Relaxed structures: Fm-3m LiCl(100) on Ia-3 Sc2O3(100)

8 cells of LiCl(100) on 1 of Sc2O3(100), with [010] along [001]; the film is strained by −3.2% and −3.2% in the plane and +2.5% along its normal. The learned potential PET-MAD placed the film on the substrate, for up to three pairs of terminations. DFT then relaxed up to 6 Å on each side of the interface, with the rest of the substrate held and the rest of the film rigid, and the same atoms of each slab alone.

The interface (64 Cl, 64 Li, 96 O and 64 Sc atoms), relaxed in r2SCAN+rVV10:
288
Lattice="9.8413 0 0 0 9.8413 0 0 0 56" pbc="T T F"
O 6.272 3.726 7.299
O 8.486 6.121 7.297
Sc 7.379 4.925 8.414
Sc 5.436 2.523 8.457
Sc 9.33 7.316 8.461
Sc 2.461 0.001 8.867
O 3.631 1.706 9.146
O 1.294 8.139 9.144
O 6.395 1.089 9.447
O 8.369 8.752 9.448
O 8.736 3.509 9.453
O 6.023 6.335 9.452
O 1.22 0.989 9.953
O 6.046 3.674 9.97
O 8.712 6.167 9.969
O 3.703 8.853 9.954
Sc 7.507 2.391 10.62
Sc 7.256 7.45 10.621
Sc 5.036 0.363 10.725
Sc 9.727 9.479 10.727
Sc 2.496 2.328 10.819
Sc 9.573 4.614 10.84
Sc 5.191 5.227 10.841
Sc 2.428 7.515 10.821
O 3.816 3.744 11.646
O 1.106 6.099 11.645
O 8.817 1.152 11.704
O 5.946 8.691 11.704
O 3.425 1.072 12.026
O 1.144 3.413 11.955
O 3.778 6.429 11.956
O 1.496 8.77 12.026
O 8.262 3.804 12.107
O 6.502 6.04 12.106
O 6.117 1.499 12.155
O 8.647 8.345 12.154
Sc 2.46 4.919 12.772
Sc 7.38 0 12.858
Sc 9.483 2.446 13.189
Sc 4.604 2.463 13.183
Sc 0.318 7.379 13.183
Sc 5.28 7.397 13.188
Sc 2.46 0 13.558
Sc 7.38 4.921 13.59
O 1.17 1.522 14.248
O 6.091 3.399 14.248
O 8.671 6.442 14.248
O 3.75 8.32 14.248
O 8.32 1.066 14.353
O 3.399 3.855 14.353
O 1.522 5.987 14.353
O 6.442 8.775 14.353
O 3.855 1.17 14.704
O 8.775 3.75 14.704
O 5.987 6.091 14.704
O 1.066 8.671 14.704
Sc 0 0.351 15.643
Sc 2.46 2.46 15.643
Sc 7.381 2.46 15.643
Sc 4.921 4.57 15.643
Sc 0 5.272 15.643
Sc 2.46 7.381 15.643
Sc 7.381 7.381 15.643
Sc 4.921 9.49 15.643
O 5.987 1.17 16.581
O 1.066 3.75 16.581
O 3.855 6.091 16.581
O 8.775 8.671 16.581
O 1.522 1.066 16.933
O 6.442 3.855 16.933
O 8.32 5.987 16.933
O 3.399 8.775 16.933
O 8.671 1.522 17.037
O 3.75 3.399 17.037
O 1.17 6.442 17.037
O 6.091 8.32 17.037
Sc 7.381 0 17.752
Sc 2.46 4.921 17.752
Sc 0.351 2.46 18.103
Sc 5.272 2.46 18.103
Sc 4.57 7.381 18.103
Sc 9.49 7.381 18.103
Sc 2.46 0 18.454
Sc 7.381 4.921 18.454
O 3.75 1.522 19.169
O 8.671 3.399 19.169
O 6.091 6.442 19.169
O 1.17 8.32 19.169
O 6.442 1.066 19.273
O 1.522 3.855 19.273
O 3.399 5.987 19.273
O 8.32 8.775 19.273
O 1.066 1.17 19.625
O 5.987 3.75 19.625
O 8.775 6.091 19.625
O 3.855 8.671 19.625
Sc 4.921 0.351 20.563
Sc 2.46 2.46 20.563
Sc 7.381 2.46 20.563
Sc 0 4.57 20.563
Sc 4.921 5.272 20.563
Sc 2.46 7.381 20.563
Sc 7.381 7.381 20.563
Sc 0 9.49 20.563
O 8.775 1.17 21.502
O 3.855 3.75 21.502
O 1.066 6.091 21.502
O 5.987 8.671 21.502
O 3.399 1.066 21.853
O 8.32 3.855 21.853
O 6.442 5.987 21.853
O 1.522 8.775 21.853
O 6.091 1.522 21.958
O 1.17 3.399 21.958
O 3.75 6.442 21.958
O 8.671 8.32 21.958
Sc 7.38 0.002 22.647
Sc 2.462 4.916 22.613
Sc 4.566 2.44 23.027
Sc 9.519 2.461 23.032
Sc 0.349 7.402 23.023
Sc 5.248 7.379 23.029
Sc 2.458 0.003 23.363
Sc 7.377 4.927 23.44
O 1.187 1.498 24.062
O 3.354 3.823 24.107
O 1.571 6.013 24.111
O 3.729 8.325 24.065
O 8.346 1.056 24.171
O 6.065 3.417 24.243
O 8.687 6.443 24.248
O 6.415 8.787 24.166
O 3.889 1.146 24.501
O 1.027 8.683 24.514
O 8.734 3.749 24.556
O 6.019 6.105 24.563
Sc 7.405 2.292 25.399
Sc 4.687 4.606 25.366
Sc 0.218 5.234 25.352
Sc 7.333 7.569 25.42
Sc 0.068 0.346 25.521
Sc 2.392 7.44 25.519
Sc 4.844 9.482 25.527
Sc 2.556 2.377 25.558
O 1.131 3.689 26.206
O 6.134 1.019 26.267
O 3.826 6.154 26.293
O 8.591 8.856 26.326
O 1.478 1.106 26.763
O 3.816 3.487 26.758
O 1.04 6.407 26.753
O 3.388 8.738 26.755
O 6.085 8.226 26.95
O 8.598 1.693 26.986
Sc 7.336 0.025 27.492
Sc 2.427 4.872 27.565
Sc 0.475 2.45 27.81
Sc 4.345 7.415 27.846
Li 1.274 7.186 28.514
O 1.189 3.949 28.771
O 2.984 6.378 28.767
Cl 6.075 1.385 29.645
Cl 8.222 8.8 29.771
Cl 5.922 6.327 29.943
Cl 0.838 1.286 30.247
Li 3.278 1.411 30.307
Cl 3.656 8.915 30.268
Li 5.892 3.834 30.407
Cl 8.268 3.85 30.467
Li 0.95 4.045 30.536
Li 3.196 6.215 30.546
Li 8.322 1.381 30.621
Cl 3.572 3.747 30.62
Li 8.273 6.331 30.554
Li 5.966 8.858 30.6
Cl 0.747 6.468 30.742
Li 3.326 8.785 32.777
Li 0.956 1.37 33.007
Cl 8.276 1.362 33.024
Li 3.41 3.83 33.019
Li 8.333 3.874 32.976
Cl 5.911 8.799 32.997
Cl 3.425 1.357 33.053
Cl 0.931 3.837 33.107
Cl 5.889 3.843 33.111
Cl 3.433 6.346 33.059
Li 0.913 6.391 33.103
Cl 8.223 6.351 33.1
Li 5.822 6.305 33.241
Cl 0.925 8.821 33.204
Li 5.822 1.413 33.292
Li 8.395 8.769 33.259
Cl 0.932 1.402 35.711
Li 3.392 1.402 35.711
Cl 5.853 1.402 35.711
Li 8.313 1.402 35.711
Li 0.932 3.863 35.711
Cl 3.392 3.863 35.711
Li 5.853 3.863 35.711
Cl 8.313 3.863 35.711
Cl 0.932 6.323 35.711
Li 3.392 6.323 35.711
Cl 5.853 6.323 35.711
Li 8.313 6.323 35.711
Li 0.932 8.783 35.711
Cl 3.392 8.783 35.711
Li 5.853 8.783 35.711
Cl 8.313 8.783 35.711
Li 0.932 1.402 38.315
Cl 3.392 1.402 38.315
Li 5.853 1.402 38.315
Cl 8.313 1.402 38.315
Cl 0.932 3.863 38.315
Li 3.392 3.863 38.315
Cl 5.853 3.863 38.315
Li 8.313 3.863 38.315
Li 0.932 6.323 38.315
Cl 3.392 6.323 38.315
Li 5.853 6.323 38.315
Cl 8.313 6.323 38.315
Cl 0.932 8.783 38.315
Li 3.392 8.783 38.315
Cl 5.853 8.783 38.315
Li 8.313 8.783 38.315
Cl 0.932 1.402 40.918
Li 3.392 1.402 40.918
Cl 5.853 1.402 40.918
Li 8.313 1.402 40.918
Li 0.932 3.863 40.918
Cl 3.392 3.863 40.918
Li 5.853 3.863 40.918
Cl 8.313 3.863 40.918
Cl 0.932 6.323 40.918
Li 3.392 6.323 40.918
Cl 5.853 6.323 40.918
Li 8.313 6.323 40.918
Li 0.932 8.783 40.918
Cl 3.392 8.783 40.918
Li 5.853 8.783 40.918
Cl 8.313 8.783 40.918
Li 0.932 1.402 43.522
Cl 3.392 1.402 43.522
Li 5.853 1.402 43.522
Cl 8.313 1.402 43.522
Cl 0.932 3.863 43.522
Li 3.392 3.863 43.522
Cl 5.853 3.863 43.522
Li 8.313 3.863 43.522
Li 0.932 6.323 43.522
Cl 3.392 6.323 43.522
Li 5.853 6.323 43.522
Cl 8.313 6.323 43.522
Cl 0.932 8.783 43.522
Li 3.392 8.783 43.522
Cl 5.853 8.783 43.522
Li 8.313 8.783 43.522
Cl 0.932 1.401 46.093
Cl 5.853 1.401 46.093
Cl 3.393 3.861 46.093
Cl 8.313 3.861 46.093
Cl 0.932 6.322 46.093
Cl 5.853 6.322 46.093
Cl 3.393 8.782 46.093
Cl 8.313 8.782 46.093
Li 3.397 1.405 46.162
Li 8.318 1.405 46.162
Li 0.937 3.865 46.162
Li 5.858 3.865 46.162
Li 3.397 6.325 46.162
Li 8.318 6.325 46.162
Li 0.937 8.786 46.162
Li 5.858 8.786 46.162
Li 0.934 1.404 48.55
Li 5.854 1.404 48.55
Li 3.394 3.864 48.55
Li 8.315 3.864 48.55
Li 0.934 6.324 48.55
Li 5.854 6.324 48.55
Li 3.394 8.785 48.55
Li 8.315 8.785 48.55
Cl 3.394 1.401 48.74
Cl 8.315 1.401 48.74
Cl 0.934 3.861 48.74
Cl 5.855 3.861 48.74
Cl 3.394 6.321 48.74
Cl 8.315 6.321 48.74
Cl 0.934 8.782 48.74
Cl 5.855 8.782 48.74

The strained slab of Fm-3m LiCl(100) alone (64 Cl and 64 Li atoms), relaxed in r2SCAN+rVV10:
128
Lattice="9.8413 0 0 0 9.8413 0 0 0 32" pbc="T T F"
Cl 0.927 1.405 6.873
Cl 5.847 1.406 6.867
Cl 3.387 3.866 6.87
Cl 8.31 3.867 6.872
Cl 0.928 6.325 6.871
Cl 5.848 6.325 6.871
Cl 3.387 8.787 6.871
Cl 8.31 8.786 6.873
Li 3.385 1.413 7.075
Li 8.312 1.411 7.065
Li 0.932 3.87 7.074
Li 5.843 3.868 7.069
Li 3.386 6.33 7.07
Li 8.31 6.329 7.072
Li 0.927 8.789 7.074
Li 5.846 8.789 7.072
Li 0.924 1.409 9.443
Li 5.846 1.409 9.435
Li 3.394 3.871 9.445
Li 8.305 3.869 9.437
Li 0.925 6.327 9.446
Li 5.848 6.327 9.434
Li 3.389 8.788 9.436
Li 8.312 8.788 9.436
Cl 3.385 1.407 9.526
Cl 8.304 1.406 9.528
Cl 0.927 3.866 9.528
Cl 5.843 3.867 9.524
Cl 3.388 6.327 9.525
Cl 8.306 6.326 9.526
Cl 0.926 8.787 9.527
Cl 5.848 8.789 9.525
Cl 0.925 1.407 12.103
Li 3.385 1.407 12.103
Cl 5.845 1.407 12.103
Li 8.306 1.407 12.103
Li 0.925 3.867 12.103
Cl 3.385 3.867 12.103
Li 5.845 3.867 12.103
Cl 8.306 3.867 12.103
Cl 0.925 6.328 12.103
Li 3.385 6.328 12.103
Cl 5.845 6.328 12.103
Li 8.306 6.328 12.103
Li 0.925 8.788 12.103
Cl 3.385 8.788 12.103
Li 5.845 8.788 12.103
Cl 8.306 8.788 12.103
Li 0.925 1.407 14.707
Cl 3.385 1.407 14.707
Li 5.845 1.407 14.707
Cl 8.306 1.407 14.707
Cl 0.925 3.867 14.707
Li 3.385 3.867 14.707
Cl 5.845 3.867 14.707
Li 8.306 3.867 14.707
Li 0.925 6.328 14.707
Cl 3.385 6.328 14.707
Li 5.845 6.328 14.707
Cl 8.306 6.328 14.707
Cl 0.925 8.788 14.707
Li 3.385 8.788 14.707
Cl 5.845 8.788 14.707
Li 8.306 8.788 14.707
Cl 0.925 1.407 17.31
Li 3.385 1.407 17.31
Cl 5.845 1.407 17.31
Li 8.306 1.407 17.31
Li 0.925 3.867 17.31
Cl 3.385 3.867 17.31
Li 5.845 3.867 17.31
Cl 8.306 3.867 17.31
Cl 0.925 6.328 17.31
Li 3.385 6.328 17.31
Cl 5.845 6.328 17.31
Li 8.306 6.328 17.31
Li 0.925 8.788 17.31
Cl 3.385 8.788 17.31
Li 5.845 8.788 17.31
Cl 8.306 8.788 17.31
Li 0.925 1.407 19.914
Cl 3.385 1.407 19.914
Li 5.845 1.407 19.914
Cl 8.306 1.407 19.914
Cl 0.925 3.867 19.914
Li 3.385 3.867 19.914
Cl 5.845 3.867 19.914
Li 8.306 3.867 19.914
Li 0.925 6.328 19.914
Cl 3.385 6.328 19.914
Li 5.845 6.328 19.914
Cl 8.306 6.328 19.914
Cl 0.925 8.788 19.914
Li 3.385 8.788 19.914
Cl 5.845 8.788 19.914
Li 8.306 8.788 19.914
Cl 0.925 1.405 22.486
Cl 5.846 1.405 22.486
Cl 3.386 3.866 22.486
Cl 8.306 3.866 22.486
Cl 0.925 6.326 22.486
Cl 5.846 6.326 22.486
Cl 3.386 8.786 22.486
Cl 8.306 8.786 22.486
Li 3.39 1.409 22.554
Li 8.311 1.409 22.554
Li 0.93 3.87 22.554
Li 5.85 3.87 22.554
Li 3.39 6.33 22.554
Li 8.311 6.33 22.554
Li 0.93 8.79 22.554
Li 5.85 8.79 22.554
Li 0.927 1.408 24.942
Li 5.847 1.408 24.942
Li 3.387 3.869 24.942
Li 8.308 3.869 24.942
Li 0.927 6.329 24.942
Li 5.847 6.329 24.942
Li 3.387 8.789 24.942
Li 8.308 8.789 24.942
Cl 3.387 1.405 25.133
Cl 8.308 1.405 25.133
Cl 0.927 3.866 25.133
Cl 5.847 3.866 25.133
Cl 3.387 6.326 25.133
Cl 8.308 6.326 25.133
Cl 0.927 8.786 25.133
Cl 5.847 8.786 25.133
